Relaxed structures: amorphous SiO2/HfO2 with an oxide layer of 50% Al and 50% Li

Each slab has the added oxide between SiO2 below and HfO2 above. Learned potentials melted, quenched and relaxed it. DFT then relaxed only its middle, for up to 12 steps.

A slab (Al4Hf24Li4O104Si24), relaxed in r2SCAN:
160
Lattice="10.5 0 0 0 10.5 0 0 0 28" pbc="T T F"
O 4.016 4.548 5.395
O 1.372 5.433 5.514
O 9.2 5.596 5.467
O 5.059 8.904 5.476
O 6.581 5.103 5.601
O 3.246 7.139 5.574
O 7.426 7.683 5.64
O 7.062 10.428 5.713
O 5.934 2.507 5.759
O 8.515 2.015 5.862
O 2.529 9.743 5.853
O 0.161 3.307 6.035
Si 2.9 5.617 5.982
Si 7.759 6.128 6.049
Si 5.436 4.038 6.066
Si 3.629 8.592 6.146
Si 6.535 8.962 6.142
O 0.315 0.647 6.165
Si 0.003 4.905 6.188
Si 7.073 1.446 6.292
Si 9.963 1.967 6.565
Si 1.467 10.311 6.938
O 2.956 5.472 7.607
O 5.168 4.098 7.681
O 7.894 6.068 7.66
O 0.84 8.974 7.656
O 10.377 5.223 7.787
O 3.792 8.636 7.782
O 6.391 8.9 7.781
O 7.075 1.338 7.911
O 2.117 0.875 8.011
O 5.305 6.587 8.141
O 9.82 1.981 8.185
Si 4.356 5.309 8.406
O 4.625 1.343 8.49
Si 5.158 8.145 8.523
Si 9.157 5.873 8.64
O 9.639 7.385 9.118
Si 10.447 8.805 9.052
Si 3.207 1.086 9.191
Si 6.092 1.451 9.234
O 9.421 10.096 9.186
Si 9.609 1.181 9.572
O 4.07 4.897 9.903
O 8.56 4.996 9.858
O 5.801 2.827 10.112
O 5.15 8.262 10.086
O 8.527 2.228 10.228
O 3.106 2.446 10.168
O 3.128 10.318 10.165
O 6.433 0.316 10.34
O 0.929 8.841 10.334
Si 4.381 3.46 10.587
O 0.28 1.147 10.731
Si 8.974 3.721 10.803
Li 1.463 2.847 11.078
O 0.048 3.928 11.123
Si 2.185 9.442 11.163
Si 4.654 8.073 11.626
O 3.035 8.183 11.706
Li 8.158 7.124 11.802
Si 6.552 10.315 11.93
O 5.131 6.582 12.024
O 7.75 9.129 12.006
O 4.344 3.861 12.124
O 8.43 3.82 12.314
O 5.252 9.396 12.313
Si 0.386 0.796 12.396
O 1.756 10.422 12.378
Si 4.636 5.284 12.943
O 6.779 0.935 13.016
Al 10.147 3.815 12.965
O 9.757 10.351 12.995
O 0.461 2.225 13.111
O 9.401 7.597 13.199
Li 7.183 2.797 13.349
Si 8.775 9.101 13.324
O 3.272 5.633 13.671
O 5.93 4.902 13.778
O 0.139 5.118 13.888
Al 10.415 6.715 14.397
Al 2.981 7.021 14.643
O 1.356 7.71 14.653
O 4.432 7.969 14.745
O 8.076 9.214 14.747
Li 6.682 0.132 14.866
O 8.026 3.655 14.969
Al 6.889 4.986 15.174
O 7.035 6.526 16.059
O 9.888 6.866 16.148
O 2.89 6.797 16.446
O 6.371 1.629 16.451
O 10.028 1.647 16.491
O 2.96 1.634 16.567
O 2.951 4.098 16.619
O 6.094 4.253 16.578
O 6.366 9.295 16.62
O 10 9.342 16.648
O 2.874 9.364 16.626
O 10.086 4.122 16.707
Hf 4.595 8.233 16.684
Hf 8.212 8.224 16.661
Hf 8.381 2.842 16.765
Hf 1.177 8.159 16.809
Hf 1.243 2.845 16.996
Hf 4.645 2.801 17.014
Hf 2.975 5.495 18.048
O 4.832 6.685 18.026
Hf 2.936 0.254 18.119
Hf 6.443 0.269 18.085
Hf 9.94 0.272 18.088
Hf 6.523 5.585 18.077
Hf 9.924 5.575 18.05
O 1.128 6.686 18.206
O 8.243 6.755 18.245
O 8.191 1.388 18.264
O 1.187 1.441 18.414
O 4.709 1.436 18.445
O 8.148 4.158 18.418
O 1.204 9.413 18.546
O 4.647 9.437 18.527
O 8.175 9.396 18.464
O 1.273 4.167 18.569
O 4.651 4.161 18.585
O 2.941 0.063 20.207
O 6.444 0.062 20.205
O 9.941 0.063 20.21
O 2.942 5.311 20.195
O 6.444 5.312 20.195
O 9.943 5.311 20.194
O 2.943 2.782 20.394
O 6.44 2.783 20.395
O 9.941 2.784 20.396
O 2.942 8.037 20.399
O 6.441 8.036 20.398
O 9.942 8.036 20.4
Hf 1.192 3.897 20.676
Hf 4.692 3.896 20.678
Hf 8.191 3.898 20.677
Hf 4.693 9.149 20.689
Hf 8.192 9.15 20.69
Hf 1.192 9.15 20.692
Hf 2.942 1.313 21.789
Hf 6.441 1.311 21.788
Hf 9.94 1.315 21.79
Hf 2.942 6.558 21.781
Hf 6.441 6.559 21.781
Hf 9.941 6.557 21.781
O 1.193 0.017 22.166
O 4.696 0.015 22.163
O 8.19 0.016 22.166
O 1.192 2.459 22.206
O 4.69 2.457 22.209
O 8.19 2.459 22.207
O 1.192 5.263 22.151
O 4.693 5.262 22.152
O 8.194 5.264 22.151
O 1.192 7.703 22.21
O 4.69 7.703 22.211
O 8.19 7.703 22.21

A slab (Al4Hf24Li4O104Si24), relaxed in r2SCAN:
160
Lattice="10.5 0 0 0 10.5 0 0 0 28" pbc="T T F"
O 4.233 2.712 5.33
O 6.726 3.791 5.26
O 1.91 1.123 5.72
O 9.252 4.657 5.756
Si 5.255 3.833 5.946
O 4.84 5.424 5.924
O 0.233 6.815 6.074
O 0.331 9.541 6.095
Si 3.357 1.663 6.247
Si 7.985 3.82 6.288
O 4.16 0.255 6.474
O 8.543 8.26 6.549
O 8.288 2.269 6.607
Si 10.364 5.351 6.712
Si 10.164 8.204 6.708
Si 1.011 0.326 6.821
O 1.026 4.237 6.855
O 6.202 9.382 6.948
O 4.175 7.852 7.08
Si 4.406 6.244 7.29
Si 4.647 9.438 7.327
O 10.489 1.35 7.527
O 2.946 2.609 7.527
O 5.408 3.419 7.542
Si 7.622 9.087 7.602
O 7.623 4.59 7.678
O 3.037 5.492 7.681
Si 8.918 1.454 7.845
Si 2.288 4.052 7.856
O 8.337 10.475 7.939
O 1.908 10.267 8.046
O 9.9 5.67 8.244
O 10.433 8.205 8.323
Si 6.268 4.406 8.531
O 5.475 5.844 8.498
O 4.267 9.809 8.868
O 7.386 8.302 8.987
O 8.599 2.178 9.242
Si 10.288 6.881 9.25
O 1.867 3.935 9.375
Si 2.734 9.86 9.415
Li 4.269 1.677 9.887
O 2.497 8.339 9.932
O 6.683 3.761 9.955
O 0.953 6.332 10.141
Si 8.032 2.962 10.52
O 9.281 7.461 10.469
O 2.78 0.469 10.574
Si 7.818 8.258 10.553
Si 2.55 4.206 10.811
O 3.841 3.233 10.905
Si 2.186 7.064 10.876
O 3.148 5.759 10.962
O 9.184 3.912 11.134
O 7.767 9.796 11.09
O 5.384 0.678 11.309
O 7.557 1.913 11.642
O 6.995 7.344 11.567
O 1.334 3.825 11.797
Si 6.886 0.426 11.92
Al 3.819 0.355 12.074
Si 10.313 3.906 12.326
O 1.584 7.568 12.295
O 6.193 5.015 12.375
Li 10.035 7.087 12.405
Hf 4.984 3.522 12.626
O 3.529 9.269 12.626
Si 6.469 6.522 12.895
O 10.172 5.287 13.137
O 10.085 2.597 13.24
O 3.662 1.498 13.398
O 3.507 4.504 13.447
Si 2.305 8.606 13.397
O 6.817 0.085 13.468
O 5.164 7.23 13.456
O 1.247 9.729 13.854
Li 1.939 1.007 14.131
O 5.885 2.771 14.147
O 7.537 6.492 14.124
O 9.36 0.151 14.196
O 10.123 7.582 14.497
Si 9.792 1.7 14.553
Al 0.156 5.932 14.685
O 2.709 7.73 14.669
Al 10.32 9.296 14.844
Si 3.127 4.593 15.005
Al 4.359 7.297 14.957
Hf 4.558 1.746 15.347
O 8.454 2.121 15.347
O 1.581 5.083 15.284
Hf 7.483 0.248 15.4
O 0.658 1.602 15.398
Li 7.078 3.433 15.532
O 4.191 5.643 15.674
O 3.313 3.233 15.787
O 5.544 10.456 15.838
O 8.294 8.957 15.868
Hf 8.152 6.942 15.97
O 9.731 5.569 16.168
O 4.995 7.964 16.42
O 3.196 0.634 16.469
O 0.15 9.718 16.534
O 5.972 2.386 16.66
O 6.787 5.834 17.053
Hf 1.305 0.904 17.247
Hf 0.906 4.723 17.41
Hf 4.459 9.687 17.442
O 7.914 0.393 17.613
O 1.276 2.87 17.622
Hf 4.747 5.961 17.694
O 2.478 6.03 17.861
O 2.512 9.367 17.937
O 8.421 7.453 18.018
Hf 9.338 9.369 18.025
Hf 6.789 1.943 18.342
O 7.795 3.635 18.367
O 10.488 0.412 18.771
O 5.23 0.544 18.755
O 5.088 4.438 18.81
O 10.039 4.777 18.772
Hf 8.062 5.487 18.768
O 4.482 7.668 18.838
O 0.244 7.872 18.814
Hf 2.205 7.766 18.945
O 1.301 2.411 20.47
O 6.551 2.413 20.469
O 1.298 5.901 20.471
O 6.55 5.903 20.471
O 1.297 9.402 20.467
O 6.546 9.407 20.465
O 4.023 2.404 20.669
O 9.272 2.405 20.663
O 4.021 5.901 20.67
O 9.271 5.904 20.667
O 4.018 9.399 20.663
O 9.27 9.405 20.657
Hf 10.384 0.655 20.949
Hf 10.384 7.654 20.95
Hf 5.132 0.651 20.951
Hf 5.138 4.153 20.957
Hf 10.387 4.154 20.953
Hf 5.133 7.651 20.953
Hf 7.798 9.403 22.049
Hf 2.549 2.401 22.057
Hf 7.799 2.403 22.053
Hf 2.547 5.899 22.058
Hf 7.799 5.904 22.056
Hf 2.546 9.398 22.054
O 1.25 0.655 22.423
O 6.502 0.657 22.422
O 1.254 4.154 22.431
O 6.505 4.157 22.432
O 1.25 7.651 22.426
O 6.502 7.658 22.424
O 3.691 0.646 22.476
O 8.943 0.651 22.474
O 3.696 4.149 22.483
O 8.946 4.152 22.477
O 3.692 7.651 22.481
O 8.943 7.657 22.475

A slab (Al4Hf24Li4O104Si24), relaxed in r2SCAN:
160
Lattice="10.5 0 0 0 10.5 0 0 0 28" pbc="T T F"
O 2.177 1.953 5.099
O 4.917 3.121 5.361
O 10.025 1.533 5.517
O 7.594 2.522 5.614
O 1.139 9.95 5.619
O 7.888 10.375 5.746
Si 1.027 1.058 5.877
Si 3.613 2.255 5.872
O 4.228 0.771 6.046
O 7.317 7.693 6.143
Si 8.544 1.323 6.162
Si 6.32 3.353 6.198
O 6.665 4.953 6.206
O 0.892 7.412 6.358
O 9.104 5.886 6.479
O 3.289 8.769 6.497
O 0.946 4.78 6.7
Si 1.653 8.799 6.666
Si 7.343 9.203 6.746
Si 7.544 6.204 6.786
Si 0.102 6.146 7.008
Si 4.272 9.977 7.016
O 5.803 9.532 7.138
O 3.107 3.1 7.172
O 1.308 1.248 7.483
O 6.145 2.661 7.677
Si 2.081 4.221 7.707
O 8.712 1.345 7.806
O 8.376 9.32 8.026
O 3.034 5.487 8.063
O 1.35 9.315 8.208
O 3.615 0.023 8.401
O 7.179 6.339 8.365
Si 2.012 0.276 8.594
O 10.498 6.438 8.587
Si 8.544 0.18 8.93
O 5.35 4.575 9.038
O 1.518 3.627 9.101
Si 5.771 3 9.236
Si 4.088 5.474 9.291
O 4.768 6.946 9.502
O 7.048 0.31 9.601
Si 6.43 6.884 9.695
O 4.601 2.271 9.951
O 9.614 0.151 10.134
O 1.883 0.835 10.068
O 7.189 3.042 10.078
Si 0.136 6.535 10.225
O 6.939 8.322 10.179
Li 4.051 0.69 10.342
Li 3.511 8.229 10.363
Si 1.867 4.187 10.573
O 3.217 5.07 10.605
O 4.699 9.547 10.561
Si 6.257 9.754 10.579
O 9.163 6.753 10.831
O 0.576 5.093 10.927
O 1.206 7.534 10.938
O 6.706 5.918 10.975
Si 1.825 1.378 11.584
Si 7.668 3.024 11.601
O 1.844 3.002 11.671
Si 8.123 5.92 11.746
Si 9.511 0.419 11.768
O 8.634 4.356 11.849
O 8.63 1.78 11.97
O 6.649 10.347 12.044
O 3.117 0.722 12.28
O 0.478 0.927 12.275
Li 10.409 3.936 12.631
O 9.231 9.612 12.598
O 6.475 3.219 12.674
Al 1.351 7.379 12.739
O 7.995 6.508 13.236
O 2.27 5.991 13.326
O 2.313 8.779 13.264
Si 3.165 10.131 13.514
Si 6.298 10.128 13.592
O 10.362 7.219 13.704
O 4.716 9.726 13.744
Al 9.191 8.645 14.072
O 7.228 8.893 14.124
O 5.172 5.792 14.237
Hf 5.995 3.886 14.409
O 10.26 4.448 14.436
O 6.614 0.946 14.464
Al 9.281 5.955 14.61
O 2.47 0.433 14.744
O 4.013 3.514 14.653
Hf 3.204 5.564 14.904
O 7.673 4.932 15.04
Hf 6.603 7.07 15.018
O 10.473 9.425 15.08
Li 1.758 8.555 15.171
O 8.627 7.475 15.599
Hf 2.821 2.231 15.722
O 0.733 1.993 15.826
O 4.47 1.171 16.136
Al 6.25 1.258 16.114
O 2.616 7.062 16.106
O 2.153 4.251 16.16
O 5.551 8.246 16.171
O 6.495 3.002 16.281
Hf 0.214 3.884 16.265
Hf 0.283 0.086 16.505
O 8.797 0.666 16.568
O 9.546 5.538 16.645
O 6.159 5.862 16.767
Hf 7.729 4.491 17.104
O 2.112 9.618 17.296
O 6.187 0.299 17.593
O 9.276 3.148 17.606
Hf 3.947 0.16 17.796
O 2.619 1.877 17.762
Hf 9.348 7.348 17.822
O 9.944 9.292 17.929
Hf 5.742 7.461 17.985
Hf 2.508 7.649 18.036
Hf 8.091 10.328 18.135
O 7.544 8.438 18.215
O 4.029 6.265 18.44
O 0.704 6.657 18.419
O 7.871 6.053 18.464
O 4.225 8.802 18.489
O 7.482 3.734 19.23
O 0.712 3.886 19.196
O 4.152 3.692 19.371
O 4.298 1.155 19.542
O 7.806 1.254 19.562
O 0.542 1.39 19.59
Hf 2.329 2.74 19.69
Hf 9.479 2.821 19.704
Hf 5.832 2.829 19.921
O 2.381 7.205 20.179
O 5.882 7.204 20.174
O 9.395 7.2 20.178
Hf 0.652 5.667 20.378
Hf 4.152 5.67 20.376
Hf 7.657 5.668 20.376
O 5.891 9.776 20.844
O 2.401 4.681 20.875
O 5.902 4.684 20.873
O 9.401 4.677 20.883
O 2.385 9.775 20.856
O 9.385 9.771 20.859
Hf 0.631 0.373 21.403
Hf 4.133 0.376 21.393
Hf 7.634 0.375 21.404
O 2.391 1.711 21.558
O 5.89 1.711 21.56
O 9.392 1.707 21.576
Hf 2.388 8.107 21.985
Hf 5.889 8.112 21.979
Hf 9.391 8.104 21.986
O 0.642 6.853 22.123
O 4.142 6.856 22.117
O 7.642 6.859 22.114
O 0.637 9.293 22.704
O 4.144 9.298 22.696
O 7.631 9.296 22.705

A slab (Al4Hf24Li4O104Si24), relaxed in r2SCAN:
160
Lattice="10.5 0 0 0 10.5 0 0 0 28" pbc="T T F"
O 4.544 0.043 5.441
O 7.251 0.693 5.357
O 0.292 7.362 5.388
O 1.915 9.595 5.513
O 9.718 9.804 5.473
O 3.735 7.748 5.582
O 5.562 2.706 5.831
O 0.119 4.393 5.806
Si 5.759 1.071 5.994
Si 0.486 8.895 5.957
Si 3.477 9.357 5.963
Si 8.717 0.44 6.089
O 9.642 1.796 6.087
O 4.323 5.068 6.087
Si 0.344 5.976 6.284
Si 3.5 6.407 6.544
Si 5.507 4.121 6.703
Si 10.071 3.192 6.8
O 6.832 5.11 6.834
O 1.92 6.02 6.762
O 9.479 6.137 7.214
O 5.866 0.78 7.59
O 8.721 3.647 7.565
O 0.529 8.757 7.592
O 3.595 9.379 7.591
O 8.28 10.356 7.56
Si 8.234 5.179 7.701
O 0.654 3.058 8.016
O 4.152 6.838 7.971
O 6.113 8.684 7.977
O 5.189 3.599 8.211
Si 6.819 10.139 8.244
Si 4.563 8.34 8.395
O 0.574 0.648 8.588
Si 0.458 9.596 8.964
Si 0.362 2.097 9.31
O 7.901 5.437 9.259
Li 3.268 0.175 9.376
Si 4.59 3.686 9.721
O 9.727 8.952 9.761
O 4.403 9.209 9.777
O 7.073 10.272 9.806
O 3.099 4.322 9.909
O 9.403 1.918 9.971
O 1.757 9.408 9.961
O 1.364 2.582 10.45
O 4.608 2.213 10.482
O 5.558 4.647 10.553
Si 8.315 5.357 10.836
O 5.289 7.206 10.764
O 9.409 6.55 10.958
Si 2.123 3.86 11.178
Si 9.611 8.133 11.172
Si 4.73 8.631 11.271
O 8.603 3.852 11.356
Si 7.306 10.124 11.395
Si 8.949 2.238 11.518
Si 5.598 5.854 11.61
Si 1.793 9.156 11.617
O 7.74 1.129 11.867
O 1.266 4.981 11.908
O 7.203 5.932 11.895
O 0.533 8.192 11.945
O 3.265 8.507 11.921
O 8.395 8.981 11.857
O 5.895 9.513 11.969
Si 4.384 2.25 12.164
O 3.053 3.178 12.321
O 1.642 0.021 12.394
O 10.069 1.982 12.6
O 4.157 0.831 12.817
O 5.612 3.036 12.844
O 4.728 5.897 12.905
Li 7.917 5.883 13.633
Al 2.814 0.17 13.719
Al 0.926 5.331 13.661
Al 0.499 2.009 14.098
O 9.696 5.699 14.053
O 7.421 4.145 14.295
Si 5.974 3.398 14.404
O 0.661 3.717 14.357
Al 4.039 5.777 14.505
O 2.3 6.132 14.515
O 2.949 9.189 14.549
O 1.983 1.319 14.784
Li 7.795 1.062 15.029
O 4.82 4.298 15.098
O 6.109 1.989 15.206
Hf 9.276 4.059 15.204
O 9.642 1.853 15.259
O 4.717 6.933 15.649
Hf 2.198 8.104 15.96
O 0.338 7.51 16.086
O 7.702 8.129 16.613
O 10.293 4.898 16.727
O 4.308 0.136 16.781
O 8.059 3.07 16.769
O 7.664 5.616 16.816
O 1.362 9.87 16.773
O 7.642 0.455 16.889
Hf 2.364 1.043 16.913
Hf 6.092 6.945 17.02
Hf 9.357 6.919 17.144
Hf 5.766 1.534 17.172
O 3.848 2.608 17.341
Hf 9.388 1.627 17.379
O 0.891 2.353 17.482
O 3.198 7.976 17.703
Hf 7.745 9.45 18.336
Hf 0.528 4.159 18.426
Hf 7.734 4.246 18.377
O 5.93 8.329 18.439
O 6.056 3.052 18.517
Hf 4.254 4.153 18.484
Hf 4.173 9.483 18.474
O 5.749 5.575 18.619
O 9.353 8.256 18.562
Li 0.422 9.438 18.625
O 2.418 4.974 18.711
O 5.923 0.319 18.875
O 9.342 0.295 18.854
O 2.647 0.358 18.88
O 9.345 3.018 18.86
O 9.425 5.584 18.903
O 0.671 4.349 20.532
O 4.171 4.348 20.53
O 7.668 4.35 20.533
O 0.673 9.6 20.529
O 4.17 9.597 20.531
O 7.668 9.6 20.528
O 0.671 1.626 20.725
O 4.17 1.623 20.725
O 7.67 1.626 20.724
O 0.67 6.875 20.723
O 4.17 6.872 20.725
O 7.67 6.874 20.724
Hf 2.42 0.509 21.016
Hf 5.92 0.509 21.015
Hf 9.42 0.512 21.012
Hf 2.419 5.758 21.013
Hf 5.919 5.758 21.016
Hf 9.419 5.76 21.016
Hf 0.672 3.095 22.116
Hf 4.171 3.094 22.114
Hf 7.67 3.095 22.116
Hf 0.671 8.345 22.112
Hf 4.17 8.342 22.114
Hf 7.67 8.345 22.112
O 2.42 1.945 22.543
O 5.921 1.945 22.541
O 9.42 1.947 22.54
O 2.421 4.386 22.487
O 5.918 4.386 22.488
O 9.42 4.388 22.489
O 2.419 7.194 22.538
O 5.92 7.195 22.541
O 9.42 7.198 22.54
O 2.42 9.636 22.488
O 5.921 9.636 22.487
O 9.419 9.638 22.482

A slab (Al4Hf24Li4O104Si24), relaxed in r2SCAN:
160
Lattice="10.5 0 0 0 10.5 0 0 0 28" pbc="T T F"
O 6.674 5.241 5.28
O 9.338 4.465 5.42
O 5.724 2.921 5.524
O 8.583 6.984 5.509
O 5.652 0.36 5.653
O 3.814 4.537 5.735
O 7.84 9.416 5.748
O 0.932 2.723 5.796
O 0.122 8.522 5.752
Si 8.158 5.497 5.909
O 5.369 8.294 5.9
O 1.144 0.239 5.994
Si 5.435 4.437 5.979
O 3.397 1.702 6.087
O 3.029 6.829 6.116
Si 9.041 8.372 6.166
Si 5.002 1.686 6.27
Si 6.322 9.556 6.314
Si 0.051 3.935 6.374
Si 1.845 1.586 6.497
O 1.177 5.092 6.596
O 2.973 9.179 6.641
Si 1.333 9.261 6.598
Si 2.759 5.348 6.698
Si 4.019 7.942 6.732
O 5.596 4.886 7.541
O 8.157 5.403 7.537
O 5.412 1.902 7.815
O 9.838 3.473 7.769
O 8.956 8.503 7.787
O 6.14 9.698 7.932
O 1.737 1.59 8.117
O 4.577 7.365 8.168
O 0.969 8.95 8.155
O 3.217 5.222 8.28
Si 8.679 4.283 8.587
Si 4.744 5.787 8.594
O 9.903 0.354 8.85
Si 9.995 9.21 8.8
O 7.448 3.324 9.045
Si 6.049 2.491 9.137
Si 0.834 1.09 9.352
Si 5.99 10.093 9.504
O 4.785 3.226 9.805
O 9.278 5.066 9.82
O 6.528 1.128 9.867
O 4.426 9.971 9.939
O 5.364 5.729 10.09
O 1.83 0.16 10.212
O 0.248 2.262 10.304
O 9.913 8.59 10.272
O 7.095 9.305 10.383
Li 8.586 1.467 10.567
Si 3.28 0.037 10.961
O 2.349 3.72 11.056
Si 3.871 3.122 11.156
O 3.743 1.534 11.408
Si 9.024 5.116 11.42
Si 0.886 3.113 11.579
O 7.42 4.857 11.645
Si 5.832 5.341 11.642
Si 9.805 8.091 11.827
O 9.577 6.508 11.929
O 10.078 4.014 11.981
Si 7.382 9.777 11.954
O 8.163 0.695 12.215
O 4.858 4.018 12.158
O 2.989 9.654 12.268
O 8.452 8.677 12.488
O 5.896 9.963 12.531
O 5.573 6.539 12.635
O 0.661 8.472 12.586
O 1.19 2.239 12.856
Si 2.154 8.589 13.256
O 2.938 7.245 13.55
Li 2.377 0.988 13.781
Al 8.087 1.135 14.016
O 4.09 1.607 14.1
Hf 5.412 0.142 14.31
O 6.586 1.999 14.269
O 9.569 1.682 14.546
Al 0.454 2.677 14.457
Hf 4.879 6.699 14.523
O 1.961 9.456 14.646
Hf 5.087 3.359 14.687
O 0.728 4.352 14.83
O 6.255 4.994 14.846
O 4.664 8.837 14.765
O 7.393 10.136 14.808
O 3.7 4.997 14.938
Li 0.198 0.179 15.329
O 1.547 1.635 15.339
O 6.444 7.262 15.774
Al 3.25 9.019 15.8
Hf 1.97 5.159 16.016
Al 7.304 5.639 16.268
O 8.395 4.167 16.41
O 3.138 7.36 16.44
Hf 7.766 8.86 16.423
O 4.589 2.868 16.498
O 9.512 9.891 16.567
O 3.855 10.493 16.635
O 8.677 6.986 16.751
Hf 2.651 1.741 16.945
O 2.179 3.667 17.251
O 6.53 9.803 17.582
O 1.082 6.01 17.68
O 6.403 4.964 17.774
O 1.332 0.815 17.992
Hf 8.109 3.529 18.181
Hf 4.967 3.724 18.346
Hf 9.907 7.044 18.349
Hf 4.984 0.054 18.449
O 6.44 2.375 18.445
Hf 2.657 7.273 18.421
O 1.022 8.446 18.41
Hf 10.128 10.493 18.39
O 3.846 1.808 18.817
O 9.143 1.781 18.769
O 9.044 5.271 18.943
O 3.59 5.408 18.872
O 8.943 8.792 18.901
O 3.849 8.902 18.866
Li 1.252 4.027 18.957
O 5.071 0.084 20.531
O 10.323 0.092 20.535
O 5.065 3.587 20.526
O 10.316 3.601 20.532
O 5.073 7.082 20.534
O 10.324 7.107 20.543
O 2.542 0.091 20.728
O 7.792 0.091 20.731
O 2.536 3.59 20.719
O 7.788 3.597 20.726
O 2.542 7.093 20.731
O 7.794 7.095 20.738
Hf 3.652 1.841 21.008
Hf 8.902 1.846 21.012
Hf 3.656 5.34 21.009
Hf 8.906 5.345 21.022
Hf 3.657 8.841 21.014
Hf 8.91 8.846 21.026
Hf 1.069 0.094 22.12
Hf 6.318 0.089 22.119
Hf 1.068 3.594 22.116
Hf 6.314 3.59 22.114
Hf 1.074 7.095 22.126
Hf 6.319 7.088 22.122
O 2.212 1.845 22.538
O 5.017 1.84 22.485
O 7.459 1.842 22.537
O 10.268 1.853 22.486
O 2.218 5.34 22.537
O 5.021 5.333 22.488
O 7.464 5.338 22.547
O 10.275 5.349 22.496
O 2.217 8.846 22.543
O 5.022 8.837 22.492
O 7.464 8.842 22.549
O 10.274 8.853 22.506

A slab (Al4Hf24Li4O104Si24), relaxed in r2SCAN:
160
Lattice="10.5 0 0 0 10.5 0 0 0 28" pbc="T T F"
O 9.456 5.36 5.282
O 6.75 5.894 5.303
O 4.896 7.964 5.277
O 4.37 0.25 5.578
O 0.571 7.324 5.578
O 1.628 4.806 5.664
O 4.18 5.397 5.736
O 2.514 9.02 5.679
Si 5.356 6.507 5.897
O 6.089 2.103 6.044
O 3.513 2.834 6.023
Si 0.357 5.767 6.017
Si 4.083 9.208 6.002
O 0.042 10.028 6.032
Si 8.049 5.33 6.108
Si 1.043 8.726 6.238
Si 3.06 4.377 6.336
Si 4.574 1.642 6.396
O 7.927 3.803 6.617
O 8.487 1.21 6.814
Si 7.349 2.369 7.025
Si 9.803 0.37 7.236
O 8.207 6.273 7.429
O 5.62 6.753 7.479
O 0.142 5.611 7.638
O 4.476 9.098 7.583
O 1.114 8.47 7.831
O 0.369 1.413 7.941
O 4.504 1.344 8.001
O 2.906 4.525 7.96
Si 4.758 7.742 8.417
O 9.441 9.755 8.365
Si 9.351 6.058 8.543
O 6.78 2.412 8.561
O 3.315 7.041 8.583
Si 0.017 8.71 8.988
Si 2.904 5.597 9.144
Si 5.424 1.681 9.29
O 9.538 7.451 9.297
Si 0.153 1.753 9.552
O 9.325 4.89 9.683
O 5.645 8.137 9.711
Li 8.172 3.244 9.813
O 0.807 3.198 9.872
O 1.48 5.635 9.924
O 5.931 0.29 9.996
O 9.133 1.694 10.046
O 4.174 5.397 10.117
O 1.134 0.712 10.312
O 1.021 8.622 10.292
O 4.772 2.607 10.445
Si 0.33 4.614 10.448
O 3.666 9.44 10.582
Si 5.293 9.406 10.676
Li 8.047 0.314 10.852
Si 2.375 8.637 11.21
Si 3.902 5.795 11.678
O 2.912 7.16 11.688
Si 1.566 0.79 11.871
Si 3.979 2.884 11.909
O 2.874 1.713 12.028
O 0.027 4.721 11.989
O 3.192 4.339 12.065
O 5.959 9.284 12.108
O 5.296 6.003 12.397
O 1.938 9.746 12.363
O 0.355 1.282 12.769
O 8.099 10.244 12.868
O 5.007 2.858 13.126
Si 6.842 9.174 13.555
Al 10.467 4.755 13.695
O 7.828 7.805 13.713
Hf 9.146 1.139 13.848
Al 5.607 6.266 14.093
O 5.47 8.044 14.188
Li 1.867 9.815 14.294
O 9.935 3.232 14.41
O 9.048 5.628 14.393
O 2.516 7.997 14.412
O 1.324 5.571 14.467
O 10.408 7.841 14.537
Al 4.746 3.807 14.568
O 7.556 2.075 14.686
O 6.433 4.72 14.774
O 4.148 5.532 14.796
Si 8.9 7.229 14.774
O 6.684 10.065 14.926
Si 1.304 7.129 14.952
Al 4.064 8.491 15.153
O 10.03 0.324 15.34
O 3.495 10.173 15.3
Li 1.361 2.726 15.439
O 3.238 3.328 15.39
Hf 8.22 3.875 15.435
Hf 2.819 5.074 16.341
O 8.498 7.46 16.308
Hf 6.793 0.749 16.5
O 1.558 6.959 16.574
O 4.41 7.52 16.583
O 5.147 2.047 16.749
O 8.412 2.128 16.941
O 1.153 4.086 16.883
O 1.523 1.399 17.002
Hf 3.535 0.536 17.053
O 8.867 4.59 17.129
Hf 9.979 0.642 17.285
O 5.341 10.067 17.471
O 8.171 10.071 17.485
O 0.039 9.371 17.979
O 3.433 4.243 18.057
Hf 8.591 8.166 18.14
O 2.919 9.436 18.105
O 6.535 4.369 18.299
Hf 4.816 8.271 18.311
Hf 1.637 2.932 18.36
Hf 1.481 7.97 18.379
Hf 5.094 3.115 18.514
Hf 8.247 3.423 18.572
O 6.741 7.604 18.737
O 3.326 1.782 18.829
O 10.232 2.133 18.813
O 10.19 7.019 18.842
O 6.763 1.861 18.875
O 3.216 6.999 18.883
O 1.484 0.019 20.448
O 4.994 0.019 20.449
O 1.484 5.269 20.448
O 8.485 0.017 20.452
O 4.991 5.27 20.45
O 8.485 5.266 20.452
O 1.484 2.543 20.641
O 4.986 2.544 20.643
O 8.483 2.542 20.648
O 1.486 7.794 20.64
O 4.988 7.794 20.644
O 8.486 7.793 20.646
Hf 3.236 1.43 20.932
Hf 6.735 1.427 20.937
Hf 10.233 1.427 20.935
Hf 3.237 6.68 20.932
Hf 6.737 6.677 20.936
Hf 10.235 6.678 20.934
Hf 1.485 4.014 22.03
Hf 4.986 4.013 22.032
Hf 8.485 4.013 22.035
Hf 1.488 9.264 22.03
Hf 4.989 9.264 22.033
Hf 8.488 9.263 22.035
O 3.237 0.056 22.401
O 6.736 0.054 22.411
O 10.236 0.056 22.407
O 3.235 5.306 22.402
O 6.735 5.304 22.409
O 10.234 5.306 22.406
O 3.234 2.866 22.456
O 6.733 2.863 22.462
O 10.236 2.865 22.459
O 3.237 8.116 22.457
O 6.737 8.113 22.462
O 10.239 8.115 22.458
